Relaxed structures: amorphous SiO2/HfO2 with an oxide layer of 50% Sr and 50% Tb

Each slab has the added oxide between SiO2 below and HfO2 above. Learned potentials melted, quenched and relaxed it. DFT then relaxed only its middle, for up to 12 steps.

A slab (Hf24O106Si24Sr4Tb4), relaxed in r2SCAN:
162
Lattice="10.5 0 0 0 10.5 0 0 0 30" pbc="T T F"
O 7.506 3.908 5.477
O 5.923 6.235 5.667
O 10.264 2.8 5.755
Si 6.281 4.722 6.239
Si 8.931 3.667 6.264
O 4.933 3.802 6.311
O 3.517 6.931 6.296
O 5.306 8.948 6.309
O 1.143 0.468 6.385
O 2.437 2.69 6.391
Si 5.055 7.336 6.533
O 4.754 1.205 6.603
O 9.44 5.187 6.574
Si 0.943 2.064 6.67
O 1.452 8.335 6.791
Si 3.985 2.627 6.94
O 1.377 5.684 7.116
Si 2.263 7.018 7.299
Si 4.836 10.209 7.268
Si 1.723 9.815 7.37
O 8.547 2.899 7.647
O 6.855 5.044 7.728
O 3.308 9.922 7.695
Si 10.419 5.594 7.795
O 5.298 7.05 8.12
O 0.447 2.175 8.24
O 3.798 2.827 8.544
O 10.167 6.987 8.571
O 5.816 10.239 8.573
Si 6.586 6.3 8.712
Si 9.658 3 8.825
O 7.691 7.498 8.777
O 1.031 9.946 8.792
O 2.628 7.058 8.88
O 10.247 4.505 8.977
Si 9.081 7.472 9.634
Si 3.803 2.531 10.124
Si 5.276 10.189 10.134
O 6.136 5.761 10.191
Si 3.097 7.779 10.246
O 9.603 8.879 10.232
O 4.093 9.042 10.201
O 9.186 2.579 10.301
Si 0.62 9.455 10.256
O 4.645 1.187 10.449
O 2.284 2.279 10.665
O 4.361 3.888 10.797
O 9.12 6.357 10.773
O 1.694 8.38 10.903
O 3.728 6.556 11.094
O 0.586 0.216 11.25
Si 4.879 5.38 11.174
O 6.401 9.873 11.199
Si 1.452 1.481 11.789
Si 9.27 2.803 11.925
Si 9.304 5.994 12.328
O 0.317 2.456 12.43
O 9.133 4.355 12.44
O 8.164 1.93 12.647
O 5.201 5.338 12.749
O 2.467 0.787 12.841
O 7.934 6.649 12.943
Tb 6.875 0.277 13.091
O 0.032 6.455 13.222
O 4.977 0.865 13.905
Sr 1.386 8.88 13.95
O 8.317 9.064 14.146
Si 3.421 1.138 14.159
Si 7.785 7.499 14.271
O 3.287 2.76 14.376
Hf 4.609 6.079 14.465
O 6.201 7.537 14.646
O 3.151 7.434 14.798
Sr 10.261 4.498 14.97
O 2.681 0.295 15.311
O 7.554 0.691 15.319
O 10.199 10.481 15.397
O 3.021 5.044 15.538
O 8.604 6.815 15.535
Si 8.661 10.078 15.522
Si 2.942 3.43 15.831
O 5.679 5.147 15.816
Sr 6.403 2.684 15.92
O 1.439 2.95 16.274
O 1.141 8.511 16.491
O 0.742 6.006 16.666
O 8.494 3.824 16.803
Tb 6.588 6.867 16.835
Hf 2.59 7.02 16.754
O 8.379 9.058 16.813
O 4.053 2.948 16.904
Tb 1.266 0.569 16.975
Hf 9.985 7.508 17.046
O 4.542 7.783 17.077
O 3.119 0.07 18.361
O 9.582 0.425 18.41
Sr 0.838 4.25 18.37
O 2.959 5.492 18.394
O 9.221 5.992 18.383
O 6.202 0.043 18.628
O 6.392 5.505 18.605
O 6.562 8.122 18.634
Hf 4.518 9.08 18.645
Tb 4.658 4.085 18.703
Hf 8.083 4.198 18.65
O 2.579 7.997 18.718
O 6.607 2.82 18.875
O 9.929 8.336 18.903
Hf 8.099 9.532 18.974
O 1.315 2.006 19.061
O 9.476 3.23 19.674
Hf 2.78 1.052 20.079
Hf 6.046 1.336 20.134
Hf 10.027 1.372 20.06
O 4.27 2.446 20.067
Hf 2.912 6.62 20.102
Hf 6.345 6.812 20.228
Hf 9.592 6.831 20.231
O 4.593 7.881 20.261
O 0.977 5.869 20.49
O 8.038 0.436 20.554
O 4.566 5.397 20.634
O 8.034 5.465 20.647
O 8.018 8.11 20.573
O 1.044 0.13 20.746
O 4.531 10.485 20.654
O 2.779 1.37 22.315
O 6.28 1.374 22.315
O 9.78 1.369 22.316
O 2.778 6.617 22.299
O 6.276 6.622 22.298
O 9.782 6.618 22.302
O 2.779 4.088 22.499
O 6.281 4.093 22.502
O 9.783 4.088 22.497
O 2.778 9.343 22.506
O 6.281 9.346 22.509
O 9.779 9.342 22.506
Hf 1.031 5.205 22.78
Hf 4.529 5.204 22.78
Hf 8.033 5.204 22.778
Hf 1.029 10.457 22.797
Hf 4.529 10.457 22.797
Hf 8.031 10.458 22.799
Hf 2.78 2.62 23.897
Hf 6.281 2.622 23.896
Hf 9.782 2.622 23.896
Hf 2.778 7.863 23.888
Hf 6.279 7.864 23.888
Hf 9.779 7.866 23.889
O 1.033 1.323 24.273
O 4.531 1.322 24.272
O 8.031 1.325 24.274
O 1.03 3.767 24.315
O 4.529 3.765 24.313
O 8.033 3.767 24.311
O 1.032 6.568 24.257
O 4.528 6.567 24.256
O 8.028 6.57 24.252
O 1.027 9.01 24.319
O 4.527 9.008 24.317
O 8.03 9.01 24.321

A slab (Hf24O106Si24Sr4Tb4), relaxed in r2SCAN:
162
Lattice="10.5 0 0 0 10.5 0 0 0 29" pbc="T T F"
O 0.204 5.249 5.166
O 2.096 7.242 5.299
O 9.776 2.42 5.42
O 10 7.893 5.521
O 7.37 8.236 5.504
O 7.091 1.838 5.566
O 4.869 7.239 5.635
O 8.949 10.359 5.63
Si 0.604 6.722 5.786
Si 10.411 3.842 6.003
Si 8.625 1.405 6.052
Si 3.409 7.758 6.144
Si 8.78 8.806 6.103
O 4.255 3.054 6.171
O 3.461 9.398 6.168
Si 6.324 7.329 6.356
Si 5.748 2.313 6.454
O 7.015 5.874 6.546
O 1.421 3.504 6.585
O 9.135 4.276 6.915
O 5.224 0.851 6.975
Si 2.862 2.906 7.092
Si 3.783 0.12 7.199
O 2.651 1.291 7.162
O 6.499 3.457 7.326
Si 7.624 4.631 7.37
O 0.657 6.54 7.404
O 3.221 7.095 7.622
O 8.755 1.414 7.695
O 6.136 8.044 7.82
O 8.639 8.682 7.751
Si 1.826 6.92 8.445
O 3.176 3.6 8.551
Si 7.291 8.768 8.71
O 3.758 9.966 8.66
O 7.843 4.937 8.933
O 7.026 10.352 8.958
Si 8.029 1.126 9.114
O 1.609 8.41 9.127
O 7.106 2.385 9.512
O 2.037 5.726 9.546
Si 2.678 9.576 9.812
Si 2.648 4.176 9.973
Sr 4.788 7.088 10.046
Si 7.64 3.791 10.146
O 7.22 8.038 10.157
O 9.121 0.887 10.255
O 1.959 0.413 10.376
O 1.854 3.036 10.69
O 9.056 3.479 10.837
O 3.994 4.717 10.78
O 3.415 8.693 10.909
O 6.503 4.194 11.202
Si 9.235 1.962 11.538
O 9.475 8.249 11.529
Si 7.959 8.319 11.62
Si 1.749 1.379 11.784
Si 5.18 4.755 11.927
O 0.214 1.789 12.092
Sr 1.27 8.414 12.146
O 5.497 6.29 12.198
O 8.106 1.718 12.59
O 2.808 2.235 12.786
O 7.014 8.57 12.816
O 1.901 0.061 12.856
O 4.654 3.991 13.277
O 2.037 4.785 13.453
Si 3.071 3.549 13.664
O 0.711 7.113 13.951
O 3.328 6.962 14.081
Si 1.968 6.205 14.346
Tb 5.479 7.26 14.265
Sr 7.317 0.59 14.408
Tb 2.568 0.697 14.856
O 4.862 0.806 15.099
O 0.398 1.579 15.176
O 3.14 3.044 15.186
O 6.169 9.028 15.426
Sr 9.862 3.845 15.545
O 6.078 5.676 15.587
O 8.786 6.055 15.659
Tb 10.027 7.827 15.752
O 9.1 10.01 15.827
O 7.299 2.559 15.921
Tb 5.315 3.498 15.859
O 1.626 5.779 15.87
Si 4.998 9.976 16.037
O 3.54 9.294 16.12
O 1.085 9.739 16.087
Si 10.418 0.403 16.161
Hf 7.474 5.968 17.165
O 5.559 10.298 17.527
O 8.623 4.167 17.606
O 8.641 7.815 17.555
O 2.748 0.776 17.711
O 0.075 1.058 17.662
O 5.113 2.309 17.726
O 0.709 7.608 17.667
O 0.693 4.045 17.762
O 6.189 4.45 17.847
Hf 1.863 5.819 17.854
O 6.171 7.518 17.882
Hf 7.318 2.596 17.982
Hf 2.217 9.218 17.955
O 8.004 0.69 18.098
Hf 7.324 9.269 18.119
O 3.227 4.349 18.162
O 3.205 7.291 18.236
Hf 2.053 2.52 18.349
Hf 4.658 0.771 19.205
Hf 4.858 3.964 19.326
Hf 9.809 4.256 19.314
Hf 4.846 7.727 19.349
Hf 9.904 7.652 19.311
Hf 9.651 0.717 19.426
O 8.751 5.987 19.375
O 3.618 9.499 19.377
O 8.744 2.553 19.58
O 8.764 9.328 19.605
O 0.832 9.459 19.576
O 0.858 5.901 19.708
O 0.756 2.352 19.824
O 3.461 2.35 19.76
O 6.137 2.357 19.848
O 6.13 9.407 19.778
O 5.471 5.868 19.875
O 4.883 0.651 21.454
O 10.134 0.653 21.453
O 4.883 4.152 21.456
O 10.134 4.151 21.451
O 4.884 7.651 21.452
O 10.133 7.657 21.452
O 2.162 0.656 21.648
O 7.41 4.148 21.649
O 2.162 4.155 21.649
O 2.161 7.657 21.645
O 7.412 0.649 21.653
O 7.411 7.653 21.651
Hf 1.048 2.405 21.936
Hf 6.296 2.399 21.939
Hf 1.047 5.906 21.933
Hf 6.297 5.9 21.938
Hf 1.045 9.406 21.934
Hf 6.297 9.401 21.939
Hf 3.631 0.653 23.039
Hf 8.885 0.65 23.041
Hf 8.884 4.15 23.037
Hf 3.633 4.154 23.041
Hf 3.631 7.654 23.036
Hf 8.884 7.653 23.039
O 4.928 2.401 23.413
O 10.179 2.404 23.409
O 4.93 5.905 23.412
O 10.18 5.905 23.406
O 4.922 9.401 23.407
O 10.175 9.406 23.409
O 2.486 2.405 23.465
O 7.737 2.402 23.466
O 2.487 5.906 23.46
O 7.739 5.9 23.461
O 2.481 9.405 23.464
O 7.732 9.402 23.472

A slab (Hf24O106Si24Sr4Tb4), relaxed in r2SCAN:
162
Lattice="10.5 0 0 0 10.5 0 0 0 29" pbc="T T F"
O 7.592 0.254 5.193
O 5.003 0.852 5.183
O 8.409 8.034 5.198
O 10.147 10.115 5.419
O 2.281 0.068 5.469
O 4.732 4.597 5.633
O 7.334 5.437 5.57
O 6.743 2.852 5.738
Si 8.635 9.6 5.72
Si 6.46 1.243 5.853
O 3.147 2.494 5.936
O 2.041 4.934 5.906
Si 3.574 0.929 5.981
O 9.927 5.965 6.003
Si 8.407 6.592 6.028
Si 6.264 4.363 6.188
Si 3.355 4.049 6.321
Si 0.918 10.482 6.367
Si 0.693 5.272 6.774
O 0.814 1.424 7.09
O 8.428 9.501 7.33
O 6.341 0.931 7.445
O 0.218 3.897 7.439
O 3.861 0.274 7.457
O 7.872 6.981 7.521
O 5.873 8.886 7.636
O 0.94 9.397 7.571
O 6.105 4.55 7.82
O 3.555 4.084 7.947
O 1.153 6.205 8.002
Si 7.405 8.448 8.025
Si 5.293 10.36 8.098
Si 0.314 2.493 8.18
O 9.287 2.164 8.573
Si 4.897 4.13 8.86
Si 0.775 9.494 9.176
O 5.336 2.672 9.396
O 1.27 2.437 9.47
Si 1.116 6.532 9.576
O 7.497 8.485 9.604
O 10.061 10.437 9.68
O 4.959 0.16 9.772
O 7.404 0.898 9.822
O 0.492 8.031 9.792
O 2.226 9.942 9.783
Si 9.005 1.185 9.871
O 4.867 5.229 10.029
O 2.592 6.59 10.246
O 0.164 5.477 10.308
Si 6.026 1.562 10.351
Si 3.418 10.459 10.733
O 2.824 4.055 10.817
Si 1.997 2.71 10.892
Si 3.54 5.498 11.005
O 8.331 6.402 11.021
O 3.071 1.494 11.123
Si 7.451 7.808 11.095
O 9.261 1.788 11.329
Si 9.724 5.765 11.641
O 6.008 7.478 11.652
O 5.95 1.977 11.843
O 8.293 8.864 12.001
O 3.687 9.611 12.029
O 0.986 2.768 12.126
O 9.216 4.262 12.059
Sr 6.512 4.935 12.164
Si 9.877 2.811 12.454
O 4.031 5.79 12.46
O 0.009 6.581 12.734
Sr 0.934 8.805 12.784
Sr 4.8 0.854 13.642
Tb 4.503 7.718 13.617
Si 7.978 8.703 13.627
O 7.79 7.079 13.791
O 9.626 2.468 13.969
O 6.593 9.488 13.954
O 9.309 9.521 14.141
O 6.953 4.419 14.333
O 2.421 7.827 14.283
O 1.134 10.486 14.768
O 5.164 6.326 15.346
O 3.503 1.604 15.444
Tb 7.95 2.831 15.433
O 4.525 9.245 15.411
Si 10.214 10.057 15.426
Sr 0.718 6.084 15.548
Hf 7.242 6.076 15.468
O 6.308 1.215 15.612
O 2.436 4.386 15.588
O 8.908 4.926 15.981
O 7.699 8.211 16.022
Tb 1.537 2.22 16.11
Hf 6.325 9.77 16.085
Tb 2.504 9.006 16.189
O 9.552 0.792 16.254
O 10.478 8.674 16.274
Hf 4.013 5.117 16.526
O 5.434 3.688 16.562
Hf 4.626 1.938 16.983
O 2.774 6.862 17.208
O 1.891 0.25 17.413
O 8.312 2.841 17.62
O 7.406 6.297 17.566
O 7.563 9.973 17.749
O 5.143 0.128 17.838
O 3.029 2.915 17.763
Hf 8.954 8.18 17.778
O 0.404 3.835 17.86
O 10.031 6.557 17.974
Hf 9.058 4.767 18.052
Hf 8.917 1.06 18.366
O 4.774 5.599 18.499
O 9.956 9.659 18.734
Hf 3.215 6.804 19.156
O 0.098 1.618 19.251
Hf 1.646 3.144 19.302
Hf 6.433 6.439 19.317
O 5.047 8.066 19.296
Hf 1.31 10.328 19.288
Hf 6.267 9.841 19.373
O 7.639 8.222 19.615
O 7.881 5.023 19.745
O 2.336 8.546 19.654
O 7.527 1.013 19.773
O 2.444 4.979 19.768
O 2.552 1.364 19.859
O 1.182 3.122 21.436
O 6.43 3.125 21.447
O 1.179 6.626 21.44
O 1.177 10.117 21.436
O 6.425 10.121 21.449
O 6.426 6.628 21.453
O 3.71 3.121 21.637
O 8.958 3.123 21.641
O 3.709 6.621 21.634
O 8.955 6.623 21.641
O 3.706 10.119 21.642
O 8.954 10.118 21.645
Hf 2.597 1.369 21.919
Hf 7.845 1.37 21.931
Hf 2.595 4.87 21.919
Hf 7.843 4.871 21.934
Hf 2.592 8.369 21.922
Hf 7.839 8.371 21.935
Hf 5.18 3.119 23.031
Hf 10.435 3.119 23.024
Hf 5.175 6.62 23.034
Hf 10.43 6.62 23.027
Hf 5.179 10.119 23.034
Hf 10.434 10.117 23.026
O 1.228 1.367 23.39
O 6.475 1.372 23.402
O 1.228 4.866 23.393
O 6.475 4.868 23.408
O 1.228 8.372 23.4
O 6.475 8.375 23.414
O 4.033 1.371 23.453
O 9.288 1.371 23.453
O 4.032 4.873 23.451
O 9.287 4.873 23.455
O 4.031 8.367 23.453
O 9.286 8.367 23.458

A slab (Hf24O106Si24Sr4Tb4), relaxed in r2SCAN:
162
Lattice="10.5 0 0 0 10.5 0 0 0 29" pbc="T T F"
O 1.678 7.81 5.173
O 2.26 10.498 5.406
O 1.025 2.388 5.616
O 9.948 6.637 5.638
O 1.518 5.007 5.671
O 4.038 8.484 5.825
O 7.526 5.428 5.944
Si 2.509 8.99 5.931
Si 1.042 6.544 5.955
Si 2.102 1.363 6.281
O 3.497 2.172 6.271
O 5.747 3.474 6.346
O 5.216 6.1 6.306
O 5.687 0.768 6.431
Si 0.705 3.779 6.391
O 9.637 4.157 6.364
Si 9.001 5.64 6.493
Si 6.244 4.941 6.792
Si 4.938 7.596 6.834
Si 4.978 2.168 6.886
O 6.199 8.6 7.106
O 2.074 9.091 7.484
O 1.365 6.654 7.554
Si 6.011 10.142 7.572
O 1.629 1.094 7.83
O 0.963 3.523 7.993
O 8.922 6.267 7.985
O 7.383 0.137 8.24
O 4.189 7.248 8.202
O 9.574 1.588 8.289
O 6.573 4.87 8.399
O 4.911 2.234 8.529
Si 1.471 7.997 8.479
Si 0.591 2.062 8.633
O 4.709 10.22 8.598
O 10.448 8.305 8.906
Si 8.236 1.189 9.108
Si 9.337 7.188 9.275
O 7.559 2.609 9.414
Si 4.679 0.999 9.612
Si 3.762 7.045 9.725
Si 6.941 4.041 9.754
O 2.326 7.798 9.841
O 3.567 5.444 9.905
O 8.19 8.114 9.97
O 0.549 2.028 10.239
O 3.178 1.012 10.319
O 8.713 0.332 10.405
O 10.043 6.213 10.386
O 5.767 1.042 10.727
O 5.633 3.961 10.698
O 8.024 4.734 10.744
O 4.727 7.561 10.923
Si 4.187 4.529 11.066
Si 8.535 9.347 11.06
O 3.183 3.362 11.471
Si 9.406 5.186 11.458
Si 2.954 1.793 11.703
Si 0.17 2.367 11.772
O 10.451 3.969 11.763
O 9.758 8.855 12.002
O 7.302 9.417 12.113
O 1.504 1.708 12.448
O 4.295 5.435 12.417
Si 4.744 7.089 12.498
O 9.457 1.768 12.713
Sr 6.55 1.047 12.858
O 3.941 1.209 12.857
O 9.167 5.836 12.923
O 6.124 6.982 13.258
Sr 1.375 8.775 13.331
O 3.581 7.645 13.442
Tb 8.089 7.833 13.404
Si 3.545 1.12 14.448
Si 9.419 1.924 14.38
Tb 3.806 5.346 14.69
O 2.442 0.025 14.788
O 7.899 2.391 14.757
O 10.04 7.863 14.834
O 10.405 3.107 14.868
Tb 10.281 5.426 14.863
O 1.795 5.67 14.926
O 9.753 0.483 15.094
O 5.036 0.871 15.121
O 3.217 2.625 15.069
O 7.494 8.919 15.291
O 5.753 3.947 15.657
Hf 9.215 9.129 16.081
O 4.53 6.659 16.244
Sr 5.001 9.085 16.211
Hf 7.632 3.598 16.419
Sr 1.129 1.552 16.493
Hf 4.691 2.445 16.573
O 8.719 5.285 16.608
O 3.48 1.055 17.385
O 9.173 2.57 17.501
O 6.515 2.187 17.616
O 3.794 4.005 17.624
O 9.258 7.816 17.649
Hf 4.848 5.81 17.929
O 6.818 9.988 17.904
O 9.825 10.331 17.855
O 6.66 4.678 18.127
Hf 8.145 0.961 18.343
O 3.238 9.137 18.325
Hf 8.104 6.272 18.468
O 6.222 7.262 18.491
O 3.298 6.296 19.023
O 1.788 2.27 19.116
Hf 3.197 0.56 19.245
Hf 9.94 8.855 19.424
O 0.792 7.464 19.456
Tb 10.105 3.357 19.556
Hf 2.997 3.871 19.573
Hf 6.608 8.946 19.591
O 4.527 2.223 19.67
Hf 6.274 3.251 19.653
Hf 2.595 7.999 19.743
O 8.03 2.256 19.863
O 8.557 4.961 19.917
O 8.288 7.698 19.922
O 8.28 10.194 20.043
O 1.286 4.719 20.101
O 4.921 4.761 20.104
O 1.441 10.039 20.053
O 4.876 10.015 20.111
O 3.064 3.615 21.722
O 6.567 3.615 21.724
O 10.067 3.617 21.726
O 3.066 8.865 21.711
O 6.563 8.868 21.712
O 10.066 8.871 21.71
O 3.065 0.892 21.906
O 6.565 0.892 21.909
O 10.066 0.896 21.907
O 3.066 6.139 21.917
O 6.567 6.14 21.915
O 10.066 6.142 21.905
Hf 1.315 5.025 22.206
Hf 4.816 5.025 22.207
Hf 8.316 5.024 22.207
Hf 1.315 10.277 22.193
Hf 4.814 10.276 22.192
Hf 8.316 10.279 22.192
Hf 3.066 2.358 23.302
Hf 6.566 2.357 23.304
Hf 10.066 2.358 23.305
Hf 3.066 7.614 23.298
Hf 6.567 7.614 23.298
Hf 10.066 7.612 23.293
O 1.315 1.208 23.724
O 4.814 1.209 23.722
O 8.316 1.209 23.726
O 1.317 3.651 23.678
O 4.814 3.651 23.677
O 8.315 3.651 23.68
O 1.311 6.464 23.728
O 4.816 6.464 23.73
O 8.319 6.465 23.727
O 1.315 8.903 23.664
O 4.814 8.905 23.665
O 8.312 8.904 23.661

A slab (Hf24O106Si24Sr4Tb4), relaxed in r2SCAN:
162
Lattice="10.5 0 0 0 10.5 0 0 0 29" pbc="T T F"
O 5.72 2.302 5.133
O 0.426 2.668 5.068
O 3.056 2.138 5.19
O 8.345 2.953 5.22
O 6.562 4.777 5.699
Si 6.883 3.196 5.828
Si 9.728 3.36 5.928
Si 4.426 1.811 5.981
Si 1.737 2.535 6.024
O 4.343 6.039 6.023
O 10.031 4.957 6.053
O 3.531 8.483 6.101
O 1.696 6.511 6.202
O 4.562 0.267 6.357
Si 3.181 6.99 6.603
Si 5.746 5.693 6.747
O 1.871 3.975 6.792
Si 0.891 5.282 6.894
O 1.403 1.349 7.1
O 6.633 6.939 7.235
Si 4.098 9.515 7.224
O 4.299 2.592 7.404
O 6.863 2.815 7.423
O 9.836 2.84 7.483
O 9.449 0.381 7.958
Si 0.095 1.511 8.055
O 5.412 4.876 8.109
O 5.341 8.984 8.113
Si 5.512 3.273 8.223
O 3.284 7.019 8.238
O 7.892 8.933 8.285
O 0.522 5.616 8.432
Si 6.588 8.017 8.44
O 2.936 9.624 8.376
Si 8.447 10.23 9.053
Si 2.809 8.226 9.248
O 7.168 0.635 9.517
O 0.634 1.608 9.564
O 5.611 2.758 9.729
O 1.329 7.779 9.709
Si 0.777 6.25 9.889
O 6.479 7.441 9.935
O 9.273 9.859 10.386
Si 6.731 1.86 10.484
O 9.867 6.457 10.642
O 3.691 8.295 10.583
O 1.783 5.25 10.696
O 3.055 1.24 10.845
Si 1.449 1.425 10.928
O 7.929 2.638 11.095
Si 6.559 7.768 11.507
O 3.725 3.591 11.639
O 0.94 0.073 11.709
O 5.578 1.287 11.717
O 1.17 2.839 11.743
Si 2.194 4.21 11.897
O 6.731 9.354 11.866
Si 9.88 9.975 11.877
Si 3.965 2.009 11.976
O 7.762 6.913 12.139
Si 9.413 6.857 12.153
Si 3.834 8.127 12.194
O 5.231 7.213 12.298
O 9.886 8.43 12.474
O 4.336 9.639 12.699
Tb 9.232 3.024 12.847
Si 5.789 10.374 12.772
O 9.248 0.518 12.91
O 9.776 5.633 13.104
O 2.63 7.792 13.123
O 2.078 4.798 13.332
O 3.64 1.658 13.48
O 7.529 3.386 14.01
Sr 6.38 5.527 14.068
Sr 2.288 10.016 14.097
O 6.315 0.218 14.194
O 10.266 3.294 14.761
Tb 0.717 5.464 14.908
Sr 8.395 9.68 14.895
O 7.484 7.275 15.206
O 10.085 7.575 15.442
Sr 4.412 2.534 15.807
Si 8.778 6.849 16.048
Tb 8.154 3.148 16.062
O 2.51 0.671 16.151
Tb 0.987 2.307 16.233
O 2.262 4.307 16.222
O 6.13 4.415 16.18
O 9.217 5.243 16.153
O 9.517 0.941 16.309
O 7.15 1.727 17.681
O 8.477 6.999 17.669
O 4.22 6.327 17.808
O 4.402 1.204 17.941
O 0.856 6.31 17.922
O 0.865 9.186 17.941
O 7.818 9.541 17.937
O 0.451 3.699 17.965
O 4.243 3.79 18.023
O 4.406 9.206 17.996
O 0.92 1.166 18.137
Hf 2.564 5.139 18.134
Hf 5.855 5.059 18.064
Hf 9.721 10.483 18.125
O 7.859 4.223 18.164
Hf 2.654 10.493 18.205
Hf 6.053 0.071 18.42
Hf 9.628 5.289 18.422
O 6.246 6.738 19.274
Hf 4.359 7.765 19.408
Hf 7.909 7.984 19.44
O 9.366 1.457 19.481
Hf 7.701 2.661 19.51
Hf 0.896 7.813 19.472
Hf 0.748 2.548 19.606
Hf 4.295 2.506 19.583
O 2.616 6.684 19.671
O 2.62 1.392 19.774
O 2.438 3.947 19.873
O 5.981 3.967 19.913
O 9.591 6.704 19.859
O 2.589 9.19 19.908
O 9.597 9.244 19.903
O 6.058 1.377 19.954
O 9.571 3.944 20.045
O 6.13 9.187 19.966
O 0.809 2.817 21.634
O 4.312 2.817 21.631
O 7.819 2.815 21.635
O 0.809 8.069 21.624
O 4.311 8.07 21.625
O 7.814 8.064 21.626
O 0.809 0.096 21.818
O 4.313 0.096 21.82
O 7.812 0.092 21.816
O 0.807 5.343 21.826
O 4.309 5.342 21.828
O 7.812 5.342 21.827
Hf 2.557 4.228 22.117
Hf 6.06 4.23 22.118
Hf 9.559 4.225 22.121
Hf 2.559 9.481 22.104
Hf 6.061 9.479 22.108
Hf 9.56 9.475 22.104
Hf 0.809 1.56 23.214
Hf 4.312 1.564 23.213
Hf 7.813 1.558 23.213
Hf 0.808 6.817 23.21
Hf 4.308 6.818 23.211
Hf 7.81 6.815 23.213
O 2.56 0.414 23.633
O 6.064 0.414 23.636
O 9.559 0.409 23.634
O 2.562 2.855 23.588
O 6.059 2.856 23.588
O 9.561 2.852 23.596
O 2.557 5.668 23.641
O 6.059 5.67 23.64
O 9.557 5.666 23.644
O 2.557 8.109 23.577
O 6.056 8.11 23.583
O 9.56 8.107 23.582

A slab (Hf24O106Si24Sr4Tb4), relaxed in r2SCAN:
162
Lattice="10.5 0 0 0 10.5 0 0 0 29" pbc="T T F"
O 8.34 2.939 5.204
O 9.342 5.638 5.443
O 2.795 9.296 5.634
O 4.373 0.968 5.792
O 0.444 3.66 5.802
O 0.24 7.899 5.767
Si 9.357 4.074 5.89
O 2.63 5.498 5.908
O 7.881 7.636 6.164
O 5.598 9.187 6.214
O 5.832 3.13 6.332
Si 9.432 7.019 6.311
Si 4.148 9.952 6.339
O 2.979 3.093 6.409
Si 1.805 4.212 6.534
O 5.072 6.774 6.501
Si 1.552 8.604 6.507
Si 4.413 2.364 6.64
Si 7.42 2.819 6.612
Si 6.339 7.835 6.778
Si 3.541 6.37 6.956
O 8.438 3.956 7.288
O 2.469 7.542 7.371
O 0.802 9.751 7.37
O 7.462 1.465 7.545
O 9.897 6.681 7.851
O 3.784 10.035 7.932
O 1.189 4.68 7.99
O 4.423 2.023 8.228
O 3.766 5.393 8.231
O 6.7 7.83 8.356
Si 0.62 0.262 8.61
O 9.77 1.144 8.596
O 1.883 1.278 8.61
Si 3.447 0.871 8.793
Si 0.252 5.694 8.851
Si 8.202 1.289 9
O 7.645 5.713 9.275
O 8.137 2.805 9.639
Si 7.59 7.304 9.598
Si 4.109 4.868 9.757
O 0.851 6.91 9.822
O 7.38 0.311 9.941
O 5.36 3.808 9.947
O 9.879 4.745 9.867
O 9 8.063 9.881
O 0.624 9.748 9.907
Si 8.286 4.391 9.991
O 3.794 0.681 10.356
O 4.633 6.205 10.437
Si 0.05 8.236 10.431
O 2.903 4.281 10.715
O 6.748 7.649 10.938
O 4.229 8.653 10.922
Si 5.184 7.403 11.286
Si 6.047 3.53 11.432
O 7.436 4.431 11.409
Si 4.264 10.156 11.527
Si 7.236 0.566 11.581
O 6.632 2.07 11.859
O 0.128 8.437 12.011
O 5.863 10.237 12.02
O 8.622 0.151 12.215
O 4.757 3.699 12.442
Si 3.116 4.117 12.382
Sr 1.056 0.57 12.492
O 3.35 10.338 12.809
O 5.139 7.087 12.865
O 2.289 2.858 13.083
O 2.799 5.426 13.228
Tb 9.043 8.629 13.601
O 6.558 4.876 13.97
O 7.419 7.293 14.031
Si 6.075 6.375 14.063
Sr 5.246 9.203 14.243
O 8.047 10.209 14.707
Sr 5.637 2.845 14.883
O 1.036 0.919 15.149
O 3.012 8.49 15.107
Hf 2.166 2.85 15.233
Sr 8.643 5.313 15.234
Tb 2.898 6.201 15.295
O 5.145 6.774 15.349
O 10.045 7.748 15.3
O 3.686 1.267 15.568
O 3.622 4.092 15.616
O 0.665 4.253 15.568
Hf 2.515 10.183 15.845
Si 7.504 10.15 16.179
O 6.463 8.898 16.325
O 6.555 0.956 16.429
O 6.72 4.113 16.621
O 1.469 6.238 17.332
O 8.726 10.033 17.322
O 1.701 2.712 17.36
Tb 10.44 7.883 17.384
O 1.3 9.707 17.409
O 3.875 9.804 17.528
Tb 0.123 1.096 17.619
O 9.403 2.949 17.587
Hf 0.388 4.461 17.593
O 9.299 5.898 17.554
O 3.994 6.267 17.573
Hf 5.203 7.989 17.653
O 4.519 2.747 17.937
Hf 5.423 4.68 17.892
Hf 5.268 0.866 18.023
O 6.501 6.616 18.224
O 6.166 9.458 18.771
O 6.888 1.315 19.123
Hf 2.841 2.751 19.173
Hf 8.198 2.85 19.196
O 1.618 4.457 19.232
Hf 8.154 6.081 19.202
Hf 2.665 6.29 19.155
Hf 2.562 9.682 19.229
O 1.626 1.015 19.287
O 6.886 4.377 19.321
Hf 7.984 9.94 19.281
O 1.486 7.975 19.363
O 8.949 8.052 19.433
O 9.361 1.004 19.619
O 4.071 7.999 19.551
O 4.088 0.919 19.709
O 9.438 4.504 19.715
O 4.088 4.59 19.679
O 2.934 2.764 21.322
O 8.185 2.764 21.312
O 2.935 6.263 21.323
O 8.186 6.264 21.312
O 2.934 9.766 21.323
O 8.184 9.765 21.313
O 0.212 2.761 21.512
O 5.46 2.76 21.517
O 0.213 6.261 21.511
O 5.46 6.259 21.516
O 0.211 9.759 21.514
O 5.459 9.76 21.517
Hf 4.346 1.01 21.809
Hf 9.599 1.01 21.797
Hf 4.346 4.509 21.809
Hf 9.598 4.511 21.797
Hf 4.348 8.009 21.808
Hf 9.599 8.01 21.797
Hf 1.681 2.759 22.905
Hf 6.936 2.759 22.899
Hf 1.681 6.259 22.904
Hf 6.935 6.259 22.898
Hf 1.682 9.759 22.905
Hf 6.936 9.759 22.899
O 0.535 1.01 23.325
O 2.976 1.013 23.282
O 5.789 1.009 23.33
O 8.229 1.012 23.269
O 0.534 4.511 23.326
O 2.976 4.51 23.28
O 5.788 4.51 23.33
O 8.228 4.512 23.267
O 0.534 8.009 23.327
O 2.976 8.012 23.279
O 5.788 8.009 23.33
O 8.228 8.011 23.267
